Relaxed structures from a DFT study of a single Cu adatom on two layers of pseudomorphic Ti on Ta(110)

They can include metastable forms and reference structures, such as a clean host or a free molecule. Learned potentials proposed many of the starting structures, and made any amorphous part.

A clean slab (Ta48Ti32, net moment 14.1 μB), relaxed in r2SCAN+rVV10 with the first 32 atoms held:
80
Lattice="11.4114 0 0 -3.8038 10.7588 0 0 0 24.8" pbc="T T F"
Ta 0 0 2
Ta 2.853 0 2
Ta 5.706 0 2
Ta 8.559 0 2
Ta -0.951 2.69 2
Ta 1.902 2.69 2
Ta 4.755 2.69 2
Ta 7.608 2.69 2
Ta -1.902 5.379 2
Ta 0.951 5.379 2
Ta 3.804 5.379 2
Ta 6.657 5.379 2
Ta -2.853 8.069 2
Ta 0 8.069 2
Ta 2.853 8.069 2
Ta 5.706 8.069 2
Ta 0.951 1.345 4.329
Ta 3.804 1.345 4.329
Ta 6.657 1.345 4.329
Ta 9.509 1.345 4.329
Ta 0 4.035 4.329
Ta 2.853 4.035 4.329
Ta 5.706 4.035 4.329
Ta 8.559 4.035 4.329
Ta -0.951 6.724 4.329
Ta 1.902 6.724 4.329
Ta 4.755 6.724 4.329
Ta 7.608 6.724 4.329
Ta -1.902 9.414 4.329
Ta 0.951 9.414 4.329
Ta 3.804 9.414 4.329
Ta 6.657 9.414 4.329
Ta -0.941 2.682 6.63
Ta 1.912 2.682 6.63
Ta 4.765 2.682 6.63
Ta 7.618 2.682 6.63
Ta -1.892 5.372 6.63
Ta 0.961 5.372 6.63
Ta 3.814 5.372 6.63
Ta 6.667 5.372 6.63
Ta -2.843 8.062 6.63
Ta 0.01 8.062 6.63
Ta 2.863 8.062 6.63
Ta 5.716 8.062 6.63
Ta -3.794 10.751 6.63
Ta -0.941 10.751 6.63
Ta 1.912 10.751 6.63
Ta 4.765 10.751 6.63
Ti 1.161 1.196 8.96
Ti 4.014 1.196 8.96
Ti 6.867 1.196 8.96
Ti 9.719 1.196 8.96
Ti 0.21 3.886 8.96
Ti 3.063 3.886 8.96
Ti 5.916 3.886 8.96
Ti 8.768 3.886 8.96
Ti -0.741 6.576 8.96
Ti 2.112 6.576 8.96
Ti 4.965 6.576 8.96
Ti 7.817 6.576 8.96
Ti -1.692 9.265 8.96
Ti 1.161 9.265 8.96
Ti 4.014 9.265 8.96
Ti 6.867 9.265 8.96
Ti 2.731 0.086 11.092
Ti 5.584 0.086 11.092
Ti 8.437 0.086 11.092
Ti 11.29 0.086 11.092
Ti 1.78 2.776 11.092
Ti 4.633 2.776 11.092
Ti 7.486 2.776 11.092
Ti 10.339 2.776 11.092
Ti 0.829 5.465 11.092
Ti 3.682 5.465 11.092
Ti 6.535 5.465 11.092
Ti 9.388 5.465 11.092
Ti -0.122 8.155 11.092
Ti 2.731 8.155 11.092
Ti 5.584 8.155 11.092
Ti 8.437 8.155 11.092

A clean slab (Ta48Ti32, net moment 2.1 μB), relaxed in PBEsol with the first 32 atoms held:
80
Lattice="11.3674 0 0 -3.7891 10.7173 0 0 0 24.7043" pbc="T T F"
Ta 0 0 1.992
Ta 2.842 0 1.992
Ta 5.684 0 1.992
Ta 8.526 0 1.992
Ta -0.947 2.679 1.992
Ta 1.895 2.679 1.992
Ta 4.736 2.679 1.992
Ta 7.578 2.679 1.992
Ta -1.895 5.359 1.992
Ta 0.947 5.359 1.992
Ta 3.789 5.359 1.992
Ta 6.631 5.359 1.992
Ta -2.842 8.038 1.992
Ta 0 8.038 1.992
Ta 2.842 8.038 1.992
Ta 5.684 8.038 1.992
Ta 0.947 1.34 4.313
Ta 3.789 1.34 4.313
Ta 6.631 1.34 4.313
Ta 9.473 1.34 4.313
Ta 0 4.019 4.313
Ta 2.842 4.019 4.313
Ta 5.684 4.019 4.313
Ta 8.526 4.019 4.313
Ta -0.947 6.698 4.313
Ta 1.895 6.698 4.313
Ta 4.736 6.698 4.313
Ta 7.578 6.698 4.313
Ta -1.895 9.377 4.313
Ta 0.947 9.377 4.313
Ta 3.789 9.377 4.313
Ta 6.631 9.377 4.313
Ta -0.941 2.675 6.605
Ta 1.901 2.675 6.605
Ta 4.743 2.675 6.605
Ta 7.584 2.675 6.605
Ta -1.888 5.354 6.605
Ta 0.953 5.354 6.605
Ta 3.795 5.354 6.605
Ta 6.637 5.354 6.605
Ta -2.836 8.034 6.605
Ta 0.006 8.034 6.605
Ta 2.848 8.034 6.605
Ta 5.69 8.034 6.605
Ta -3.783 10.713 6.605
Ta -0.941 10.713 6.605
Ta 1.901 10.713 6.605
Ta 4.743 10.713 6.605
Ti 1.162 1.188 8.885
Ti 4.004 1.188 8.885
Ti 6.845 1.188 8.885
Ti 9.687 1.188 8.885
Ti 0.214 3.867 8.885
Ti 3.056 3.867 8.885
Ti 5.898 3.867 8.885
Ti 8.74 3.867 8.885
Ti -0.733 6.547 8.885
Ti 2.109 6.547 8.885
Ti 4.951 6.547 8.885
Ti 7.793 6.547 8.885
Ti -1.68 9.226 8.885
Ti 1.162 9.226 8.885
Ti 4.004 9.226 8.885
Ti 6.845 9.226 8.885
Ti 2.668 0.123 10.912
Ti 5.51 0.123 10.912
Ti 8.352 0.123 10.912
Ti 11.193 0.123 10.912
Ti 1.721 2.802 10.912
Ti 4.562 2.802 10.912
Ti 7.404 2.802 10.912
Ti 10.246 2.802 10.912
Ti 0.773 5.481 10.912
Ti 3.615 5.481 10.912
Ti 6.457 5.481 10.912
Ti 9.299 5.481 10.912
Ti -0.174 8.161 10.912
Ti 2.668 8.161 10.912
Ti 5.51 8.161 10.912
Ti 8.352 8.161 10.912

A clean slab (Ta48Ti32, net moment 2 μB), relaxed in PBEsol with the first 32 atoms held:
80
Lattice="11.3674 0 0 -3.7891 10.7173 0 0 0 24.7043" pbc="T T F"
Ta 0 0 1.992
Ta 2.842 0 1.992
Ta 5.684 0 1.992
Ta 8.526 0 1.992
Ta -0.947 2.679 1.992
Ta 1.895 2.679 1.992
Ta 4.736 2.679 1.992
Ta 7.578 2.679 1.992
Ta -1.895 5.359 1.992
Ta 0.947 5.359 1.992
Ta 3.789 5.359 1.992
Ta 6.631 5.359 1.992
Ta -2.842 8.038 1.992
Ta 0 8.038 1.992
Ta 2.842 8.038 1.992
Ta 5.684 8.038 1.992
Ta 0.947 1.34 4.313
Ta 3.789 1.34 4.313
Ta 6.631 1.34 4.313
Ta 9.473 1.34 4.313
Ta 0 4.019 4.313
Ta 2.842 4.019 4.313
Ta 5.684 4.019 4.313
Ta 8.526 4.019 4.313
Ta -0.947 6.698 4.313
Ta 1.895 6.698 4.313
Ta 4.736 6.698 4.313
Ta 7.578 6.698 4.313
Ta -1.895 9.377 4.313
Ta 0.947 9.377 4.313
Ta 3.789 9.377 4.313
Ta 6.631 9.377 4.313
Ta -0.941 2.675 6.605
Ta 1.901 2.675 6.605
Ta 4.743 2.675 6.605
Ta 7.584 2.675 6.605
Ta -1.888 5.354 6.605
Ta 0.953 5.354 6.605
Ta 3.795 5.354 6.605
Ta 6.637 5.354 6.605
Ta -2.836 8.034 6.605
Ta 0.006 8.034 6.605
Ta 2.848 8.034 6.605
Ta 5.69 8.034 6.605
Ta -3.783 10.713 6.605
Ta -0.941 10.713 6.605
Ta 1.901 10.713 6.605
Ta 4.743 10.713 6.605
Ti 1.162 1.188 8.885
Ti 4.004 1.188 8.885
Ti 6.845 1.188 8.885
Ti 9.687 1.188 8.885
Ti 0.214 3.867 8.885
Ti 3.056 3.867 8.885
Ti 5.898 3.867 8.885
Ti 8.74 3.867 8.885
Ti -0.733 6.547 8.885
Ti 2.109 6.547 8.885
Ti 4.951 6.547 8.885
Ti 7.793 6.547 8.885
Ti -1.68 9.226 8.885
Ti 1.162 9.226 8.885
Ti 4.004 9.226 8.885
Ti 6.845 9.226 8.885
Ti 2.668 0.123 10.912
Ti 5.51 0.123 10.912
Ti 8.352 0.123 10.912
Ti 11.193 0.123 10.912
Ti 1.721 2.802 10.912
Ti 4.562 2.802 10.912
Ti 7.404 2.802 10.912
Ti 10.246 2.802 10.912
Ti 0.773 5.482 10.912
Ti 3.615 5.482 10.912
Ti 6.457 5.482 10.912
Ti 9.299 5.482 10.912
Ti -0.174 8.161 10.912
Ti 2.668 8.161 10.912
Ti 5.51 8.161 10.912
Ti 8.352 8.161 10.912

A clean slab (Ta48Ti32, net moment 10 μB), relaxed in RPBE with the first 32 atoms held:
80
Lattice="11.5673 0 0 -3.8558 10.9058 0 0 0 25.1388" pbc="T T F"
Ta 0 0 2.027
Ta 2.892 0 2.027
Ta 5.784 0 2.027
Ta 8.675 0 2.027
Ta -0.964 2.726 2.027
Ta 1.928 2.726 2.027
Ta 4.82 2.726 2.027
Ta 7.712 2.726 2.027
Ta -1.928 5.453 2.027
Ta 0.964 5.453 2.027
Ta 3.856 5.453 2.027
Ta 6.748 5.453 2.027
Ta -2.892 8.179 2.027
Ta 0 8.179 2.027
Ta 2.892 8.179 2.027
Ta 5.784 8.179 2.027
Ta 0.964 1.363 4.389
Ta 3.856 1.363 4.389
Ta 6.748 1.363 4.389
Ta 9.639 1.363 4.389
Ta 0 4.09 4.389
Ta 2.892 4.09 4.389
Ta 5.784 4.09 4.389
Ta 8.675 4.09 4.389
Ta -0.964 6.816 4.389
Ta 1.928 6.816 4.389
Ta 4.82 6.816 4.389
Ta 7.712 6.816 4.389
Ta -1.928 9.543 4.389
Ta 0.964 9.543 4.389
Ta 3.856 9.543 4.389
Ta 6.748 9.543 4.389
Ta -0.956 2.721 6.723
Ta 1.936 2.721 6.723
Ta 4.827 2.721 6.723
Ta 7.719 2.721 6.723
Ta -1.92 5.447 6.723
Ta 0.972 5.447 6.723
Ta 3.864 5.447 6.723
Ta 6.755 5.447 6.723
Ta -2.884 8.174 6.723
Ta 0.008 8.174 6.723
Ta 2.9 8.174 6.723
Ta 5.791 8.174 6.723
Ta -3.848 10.9 6.723
Ta -0.956 10.9 6.723
Ta 1.936 10.9 6.723
Ta 4.827 10.9 6.723
Ti 1.217 1.184 9.058
Ti 4.109 1.184 9.058
Ti 7.001 1.184 9.058
Ti 9.893 1.184 9.058
Ti 0.253 3.911 9.058
Ti 3.145 3.911 9.058
Ti 6.037 3.911 9.058
Ti 8.929 3.911 9.058
Ti -0.711 6.637 9.058
Ti 2.181 6.637 9.058
Ti 5.073 6.637 9.058
Ti 7.965 6.637 9.058
Ti -1.675 9.363 9.058
Ti 1.217 9.363 9.058
Ti 4.109 9.363 9.058
Ti 7.001 9.363 9.058
Ti 2.766 0.089 11.167
Ti 5.658 0.089 11.167
Ti 8.55 0.089 11.167
Ti 11.441 0.089 11.167
Ti 1.802 2.816 11.167
Ti 4.694 2.816 11.167
Ti 7.586 2.816 11.167
Ti 10.477 2.816 11.167
Ti 0.838 5.542 11.167
Ti 3.73 5.542 11.167
Ti 6.622 5.542 11.167
Ti 9.514 5.542 11.167
Ti -0.126 8.268 11.167
Ti 2.766 8.268 11.167
Ti 5.658 8.268 11.167
Ti 8.55 8.268 11.167
